Relaxed structures from a DFT study of CHCHC adsorbed on Si-terminated IrSi(011) (axes b < a < c)

They can include metastable forms and reference structures, such as a clean host or a free molecule. Learned potentials proposed many of the starting structures, and made any amorphous part.

A slab (C3H2Ir48Si48), relaxed in rev-vdW-DF2 with the first 48 atoms held:
101
Lattice="13.176 0 0 -5.5698 11.9409 0 0 0 22.5" pbc="T T F"
Si 6.923 2.416 6
Si -0.296 2.818 6
Si 2.237 5.401 6
Si 8.194 5.803 6
Si -2.449 8.386 6
Si 3.507 8.788 6
Si 6.04 11.371 6
Si -1.179 11.774 6
Ir 0.398 0.6 6.788
Ir 4.62 2.107 6.788
Ir 8.888 3.585 6.788
Ir -0.066 5.092 6.788
Ir 4.201 6.571 6.788
Ir 8.423 8.078 6.788
Ir -0.485 9.556 6.788
Ir 3.737 11.063 6.788
Ir 6.696 0.194 7.05
Ir 10.963 1.672 7.05
Ir 2.009 3.179 7.05
Ir 6.277 4.657 7.05
Ir -2.677 6.164 7.05
Ir 1.59 7.643 7.05
Ir 5.812 9.15 7.05
Ir -3.096 10.628 7.05
Si 2.703 0.961 7.837
Si 8.66 1.364 7.837
Si 11.193 3.947 7.837
Si 3.973 4.349 7.837
Si 6.506 6.932 7.837
Si -0.713 7.334 7.837
Si 1.82 9.917 7.837
Si 7.777 10.319 7.837
Si 12.434 0.724 8.916
Si 5.215 1.126 8.916
Si 7.747 3.709 8.916
Si 0.528 4.111 8.916
Si 3.061 6.694 8.916
Si 9.018 7.096 8.916
Si -1.625 9.68 8.916
Si 4.331 10.082 8.916
Ir 10.131 0.415 9.704
Ir 1.222 1.894 9.704
Ir 5.444 3.401 9.704
Ir 9.712 4.879 9.704
Ir 0.758 6.386 9.704
Ir 5.025 7.864 9.704
Ir -3.929 9.371 9.704
Ir 0.339 10.849 9.704
Ir 7.521 1.498 9.91
Ir 2.829 4.476 9.888
Ir 7.101 5.946 9.925
Ir -1.855 7.475 9.905
Ir 2.422 8.938 9.892
Ir 6.635 10.451 9.917
Ir -2.259 11.916 9.905
Ir -1.365 3.019 9.98
Si 3.561 2.248 10.688
Si 9.487 2.655 10.737
Si -1.193 5.295 10.748
Si 7.314 8.226 10.722
Si 0.121 8.626 10.732
Si 2.624 11.217 10.724
Si -4.553 11.588 10.717
Si 4.807 5.621 10.77
Si 0.039 2.016 11.839
Si 1.383 5.456 11.778
Si 6.09 2.471 11.883
Si 8.56 5.076 11.893
Si 3.866 8.027 11.862
Si -3.257 8.375 11.887
Si -0.802 11.027 11.886
Si 5.22 11.389 11.88
Ir 2.078 3.148 12.43
Ir 1.564 7.802 12.521
Ir -3.119 10.725 12.544
Ir 6.812 0.242 12.554
Ir 10.921 1.79 12.572
Ir 6.203 4.768 12.648
Ir -2.495 6.177 12.599
Ir 5.911 9.15 12.554
Ir 4.168 1.308 12.76
Ir 8.335 2.851 12.792
Ir -0.461 4.181 12.776
Ir 3.579 5.8 12.805
Ir 7.956 7.245 12.771
Ir -1.033 8.793 12.794
Ir 3.28 10.247 12.772
Ir 7.459 11.758 12.772
Si 9.056 0.585 13.4
Si 1.861 0.958 13.393
Si 10.339 3.992 13.443
Si 8.179 9.515 13.397
Si 0.949 9.959 13.412
Si 5.594 6.952 13.453
Si -0.254 6.592 13.564
Si 4.413 3.517 13.704
C 2.698 4.13 14.149
C 0.377 5.1 14.563
C 1.825 4.938 14.855
H -0.253 4.867 15.437
H 2.182 5.43 15.772

A slab (C3H2Ir48Si48), relaxed in rev-vdW-DF2 with the first 48 atoms held:
101
Lattice="13.176 0 0 -5.5698 11.9409 0 0 0 22.5" pbc="T T F"
Si 6.923 2.416 6
Si -0.296 2.818 6
Si 2.237 5.401 6
Si 8.194 5.803 6
Si -2.449 8.386 6
Si 3.507 8.788 6
Si 6.04 11.371 6
Si -1.179 11.774 6
Ir 0.398 0.6 6.788
Ir 4.62 2.107 6.788
Ir 8.888 3.585 6.788
Ir -0.066 5.092 6.788
Ir 4.201 6.571 6.788
Ir 8.423 8.078 6.788
Ir -0.485 9.556 6.788
Ir 3.737 11.063 6.788
Ir 6.696 0.194 7.05
Ir 10.963 1.672 7.05
Ir 2.009 3.179 7.05
Ir 6.277 4.657 7.05
Ir -2.677 6.164 7.05
Ir 1.59 7.643 7.05
Ir 5.812 9.15 7.05
Ir -3.096 10.628 7.05
Si 2.703 0.961 7.837
Si 8.66 1.364 7.837
Si 11.193 3.947 7.837
Si 3.973 4.349 7.837
Si 6.506 6.932 7.837
Si -0.713 7.334 7.837
Si 1.82 9.917 7.837
Si 7.777 10.319 7.837
Si 12.434 0.724 8.916
Si 5.215 1.126 8.916
Si 7.747 3.709 8.916
Si 0.528 4.111 8.916
Si 3.061 6.694 8.916
Si 9.018 7.096 8.916
Si -1.625 9.68 8.916
Si 4.331 10.082 8.916
Ir 10.131 0.415 9.704
Ir 1.222 1.894 9.704
Ir 5.444 3.401 9.704
Ir 9.712 4.879 9.704
Ir 0.758 6.386 9.704
Ir 5.025 7.864 9.704
Ir -3.929 9.371 9.704
Ir 0.339 10.849 9.704
Ir 7.531 1.515 9.92
Ir -1.369 2.997 9.93
Ir 7.119 5.96 9.916
Ir -1.845 7.473 9.919
Ir 2.427 8.952 9.917
Ir 6.638 10.456 9.913
Ir -2.259 11.929 9.904
Ir 2.838 4.483 9.964
Si 3.514 2.268 10.719
Si 4.841 5.637 10.741
Si 2.624 11.236 10.747
Si -4.543 11.606 10.724
Si 9.514 2.654 10.752
Si -1.157 5.252 10.773
Si 7.317 8.244 10.753
Si 0.137 8.629 10.754
Si 0.131 2.103 11.845
Si 6.125 2.528 11.889
Si 8.619 5.137 11.891
Si 1.458 5.548 11.862
Si 3.924 8.136 11.888
Si -3.221 8.46 11.883
Si -0.777 11.139 11.881
Si 5.247 11.457 11.877
Ir 6.836 0.327 12.592
Ir 10.999 1.871 12.582
Ir 6.309 4.844 12.622
Ir -2.456 6.236 12.573
Ir 1.621 7.858 12.621
Ir 5.977 9.242 12.61
Ir -3.083 10.812 12.566
Ir 7.477 11.819 12.737
Ir 4.128 1.386 12.793
Ir 8.383 2.892 12.816
Ir 2.026 3.332 12.759
Ir 3.692 5.866 12.777
Ir 8.029 7.319 12.806
Ir -0.994 8.885 12.81
Ir 3.314 10.33 12.814
Ir -0.454 4.386 13.187
Si 9.106 0.664 13.424
Si 4.411 3.636 13.431
Si 5.667 7.033 13.41
Si 8.237 9.609 13.425
Si 0.976 10.062 13.422
Si 10.361 4.033 13.452
Si -0.256 6.709 13.483
Si 1.88 0.957 13.654
C 0.839 3.431 14.306
C 1.303 1.377 15.381
C 0.812 2.653 15.494
H 1.145 0.65 16.183
H 0.256 3.008 16.368

A slab (C3H2Ir48Si48), relaxed in rev-vdW-DF2 with the first 48 atoms held:
101
Lattice="13.176 0 0 -5.5698 11.9409 0 0 0 22.5" pbc="T T F"
Si 6.923 2.416 6
Si -0.296 2.818 6
Si 2.237 5.401 6
Si 8.194 5.803 6
Si -2.449 8.386 6
Si 3.507 8.788 6
Si 6.04 11.371 6
Si -1.179 11.774 6
Ir 0.398 0.6 6.788
Ir 4.62 2.107 6.788
Ir 8.888 3.585 6.788
Ir -0.066 5.092 6.788
Ir 4.201 6.571 6.788
Ir 8.423 8.078 6.788
Ir -0.485 9.556 6.788
Ir 3.737 11.063 6.788
Ir 6.696 0.194 7.05
Ir 10.963 1.672 7.05
Ir 2.009 3.179 7.05
Ir 6.277 4.657 7.05
Ir -2.677 6.164 7.05
Ir 1.59 7.643 7.05
Ir 5.812 9.15 7.05
Ir -3.096 10.628 7.05
Si 2.703 0.961 7.837
Si 8.66 1.364 7.837
Si 11.193 3.947 7.837
Si 3.973 4.349 7.837
Si 6.506 6.932 7.837
Si -0.713 7.334 7.837
Si 1.82 9.917 7.837
Si 7.777 10.319 7.837
Si 12.434 0.724 8.916
Si 5.215 1.126 8.916
Si 7.747 3.709 8.916
Si 0.528 4.111 8.916
Si 3.061 6.694 8.916
Si 9.018 7.096 8.916
Si -1.625 9.68 8.916
Si 4.331 10.082 8.916
Ir 10.131 0.415 9.704
Ir 1.222 1.894 9.704
Ir 5.444 3.401 9.704
Ir 9.712 4.879 9.704
Ir 0.758 6.386 9.704
Ir 5.025 7.864 9.704
Ir -3.929 9.371 9.704
Ir 0.339 10.849 9.704
Ir 7.521 1.502 9.91
Ir -1.373 2.976 9.911
Ir 7.123 5.964 9.882
Ir -1.851 7.468 9.915
Ir 2.426 8.943 9.904
Ir 6.645 10.463 9.924
Ir -2.259 11.925 9.895
Ir 2.841 4.484 9.957
Si 9.502 2.651 10.729
Si -1.175 5.251 10.743
Si 4.845 5.636 10.692
Si 7.316 8.236 10.741
Si 0.13 8.626 10.725
Si 2.612 11.227 10.728
Si -4.543 11.607 10.711
Si 3.517 2.246 10.776
Si 0.13 2.085 11.893
Si 6.102 2.512 11.908
Si 8.629 5.114 11.867
Si 1.44 5.431 11.863
Si 3.898 8.105 11.881
Si -3.242 8.419 11.876
Si -0.807 11.119 11.879
Si 5.195 11.412 11.866
Ir 6.327 4.857 12.5
Ir -3.095 10.779 12.53
Ir 6.792 0.294 12.579
Ir 10.973 1.819 12.559
Ir 2.149 3.2 12.582
Ir -2.514 6.225 12.612
Ir 1.598 7.787 12.551
Ir 5.938 9.202 12.588
Ir 3.675 5.805 12.708
Ir 7.422 11.758 12.739
Ir 8.364 2.861 12.789
Ir -0.481 4.292 12.793
Ir 8.001 7.293 12.799
Ir -1.006 8.829 12.778
Ir 3.269 10.294 12.797
Ir 4.175 1.413 12.91
Si 9.072 0.634 13.405
Si 10.352 4.005 13.404
Si -0.267 6.586 13.406
Si 5.639 6.981 13.4
Si 8.21 9.556 13.415
Si 0.945 9.999 13.389
Si 1.726 0.803 13.606
Si 4.579 3.746 13.648
C 2.624 2.147 14.334
C 4.219 3.544 15.469
C 3.149 2.72 15.569
H 4.689 4.032 16.324
H 2.66 2.462 16.515

A slab (C3H2Ir48Si48), relaxed in rev-vdW-DF2 with the first 48 atoms held:
101
Lattice="13.176 0 0 -5.5698 11.9409 0 0 0 22.5" pbc="T T F"
Si 6.923 2.416 6
Si -0.296 2.818 6
Si 2.237 5.401 6
Si 8.194 5.803 6
Si -2.449 8.386 6
Si 3.507 8.788 6
Si 6.04 11.371 6
Si -1.179 11.774 6
Ir 0.398 0.6 6.788
Ir 4.62 2.107 6.788
Ir 8.888 3.585 6.788
Ir -0.066 5.092 6.788
Ir 4.201 6.571 6.788
Ir 8.423 8.078 6.788
Ir -0.485 9.556 6.788
Ir 3.737 11.063 6.788
Ir 6.696 0.194 7.05
Ir 10.963 1.672 7.05
Ir 2.009 3.179 7.05
Ir 6.277 4.657 7.05
Ir -2.677 6.164 7.05
Ir 1.59 7.643 7.05
Ir 5.812 9.15 7.05
Ir -3.096 10.628 7.05
Si 2.703 0.961 7.837
Si 8.66 1.364 7.837
Si 11.193 3.947 7.837
Si 3.973 4.349 7.837
Si 6.506 6.932 7.837
Si -0.713 7.334 7.837
Si 1.82 9.917 7.837
Si 7.777 10.319 7.837
Si 12.434 0.724 8.916
Si 5.215 1.126 8.916
Si 7.747 3.709 8.916
Si 0.528 4.111 8.916
Si 3.061 6.694 8.916
Si 9.018 7.096 8.916
Si -1.625 9.68 8.916
Si 4.331 10.082 8.916
Ir 10.131 0.415 9.704
Ir 1.222 1.894 9.704
Ir 5.444 3.401 9.704
Ir 9.712 4.879 9.704
Ir 0.758 6.386 9.704
Ir 5.025 7.864 9.704
Ir -3.929 9.371 9.704
Ir 0.339 10.849 9.704
Ir 7.519 1.496 9.917
Ir -1.376 2.961 9.905
Ir 2.835 4.484 9.91
Ir -1.857 7.462 9.888
Ir 2.414 8.931 9.926
Ir 6.635 10.46 9.905
Ir -2.265 11.923 9.892
Ir 7.125 6.005 9.98
Si 3.507 2.261 10.724
Si 9.506 2.632 10.718
Si -1.125 5.234 10.688
Si 4.8 5.641 10.737
Si 7.297 8.28 10.748
Si 2.628 11.212 10.722
Si -4.566 11.611 10.732
Si 0.12 8.606 10.77
Si 8.529 5.001 11.839
Si -3.303 8.441 11.778
Si 0.082 2.071 11.886
Si 6.104 2.434 11.88
Si 1.403 5.457 11.883
Si 3.873 8.061 11.894
Si -0.821 11.012 11.862
Si 5.233 11.361 11.887
Ir -2.609 6.133 12.43
Ir 10.94 1.769 12.545
Ir -3.122 10.788 12.521
Ir 6.795 0.194 12.553
Ir 2.125 3.228 12.554
Ir 6.234 4.776 12.571
Ir 1.517 7.753 12.648
Ir 5.995 9.162 12.599
Ir 4.163 1.291 12.772
Ir 8.342 2.802 12.773
Ir -0.519 4.293 12.76
Ir 3.648 5.837 12.793
Ir 8.029 7.166 12.775
Ir -1.107 8.786 12.806
Ir 3.269 10.231 12.771
Ir 7.456 11.778 12.795
Si 9.062 0.559 13.397
Si 1.832 1.003 13.412
Si 4.37 3.571 13.399
Si 10.35 3.943 13.393
Si 5.653 6.977 13.443
Si 0.907 9.937 13.453
Si 8.236 9.577 13.564
Si -0.273 6.502 13.706
C -1.988 7.115 14.148
C 8.867 8.084 14.563
C -2.861 7.922 14.855
H 8.238 7.85 15.437
H -2.505 8.412 15.773

A slab (C3H2Ir48Si48), relaxed in rev-vdW-DF2 with the first 48 atoms held:
101
Lattice="13.176 0 0 -5.5698 11.9409 0 0 0 22.5" pbc="T T F"
Si 6.923 2.416 6
Si -0.296 2.818 6
Si 2.237 5.401 6
Si 8.194 5.803 6
Si -2.449 8.386 6
Si 3.507 8.788 6
Si 6.04 11.371 6
Si -1.179 11.774 6
Ir 0.398 0.6 6.788
Ir 4.62 2.107 6.788
Ir 8.888 3.585 6.788
Ir -0.066 5.092 6.788
Ir 4.201 6.571 6.788
Ir 8.423 8.078 6.788
Ir -0.485 9.556 6.788
Ir 3.737 11.063 6.788
Ir 6.696 0.194 7.05
Ir 10.963 1.672 7.05
Ir 2.009 3.179 7.05
Ir 6.277 4.657 7.05
Ir -2.677 6.164 7.05
Ir 1.59 7.643 7.05
Ir 5.812 9.15 7.05
Ir -3.096 10.628 7.05
Si 2.703 0.961 7.837
Si 8.66 1.364 7.837
Si 11.193 3.947 7.837
Si 3.973 4.349 7.837
Si 6.506 6.932 7.837
Si -0.713 7.334 7.837
Si 1.82 9.917 7.837
Si 7.777 10.319 7.837
Si 12.434 0.724 8.916
Si 5.215 1.126 8.916
Si 7.747 3.709 8.916
Si 0.528 4.111 8.916
Si 3.061 6.694 8.916
Si 9.018 7.096 8.916
Si -1.625 9.68 8.916
Si 4.331 10.082 8.916
Ir 10.131 0.415 9.704
Ir 1.222 1.894 9.704
Ir 5.444 3.401 9.704
Ir 9.712 4.879 9.704
Ir 0.758 6.386 9.704
Ir 5.025 7.864 9.704
Ir -3.929 9.371 9.704
Ir 0.339 10.849 9.704
Ir 7.522 1.495 9.911
Ir -1.377 2.969 9.909
Ir 2.83 4.488 9.915
Ir 7.112 5.956 9.907
Ir -1.851 7.465 9.946
Ir 2.427 8.94 9.909
Ir 6.633 10.454 9.92
Ir -2.262 11.929 9.919
Si 3.498 2.271 10.729
Si 9.533 2.619 10.717
Si 4.804 5.652 10.718
Si 7.31 8.252 10.722
Si 0.138 8.617 10.715
Si 2.635 11.214 10.729
Si -4.561 11.602 10.732
Si -1.196 5.251 10.758
Si 8.615 5.008 11.776
Si 0.052 2.108 11.891
Si 6.1 2.414 11.861
Si 1.384 5.41 11.898
Si 3.901 8.027 11.882
Si -3.296 8.417 11.851
Si -0.813 11.046 11.879
Si 5.232 11.39 11.891
Ir 6.321 4.742 12.531
Ir 1.575 7.735 12.543
Ir 6.817 0.205 12.563
Ir 10.933 1.78 12.608
Ir 2.112 3.219 12.568
Ir -2.646 6.213 12.624
Ir 5.912 9.139 12.601
Ir -3.118 10.746 12.574
Ir 8.336 2.782 12.704
Ir -1.033 8.782 12.749
Ir 4.162 1.308 12.78
Ir -0.606 4.274 12.808
Ir 3.692 5.803 12.78
Ir 7.958 7.268 12.778
Ir 3.285 10.225 12.774
Ir 7.467 11.785 12.787
Si 9.065 0.566 13.421
Si 1.823 1.005 13.404
Si 4.38 3.59 13.413
Si -0.334 6.548 13.418
Si 8.157 9.547 13.413
Si 0.938 9.933 13.387
Si 10.213 3.967 13.611
Si 5.561 6.99 13.736
C 6.993 5.835 14.184
C 9.635 5.455 14.601
C 8.275 6.046 14.768
H 10.303 5.805 15.396
H 8.251 6.755 15.609
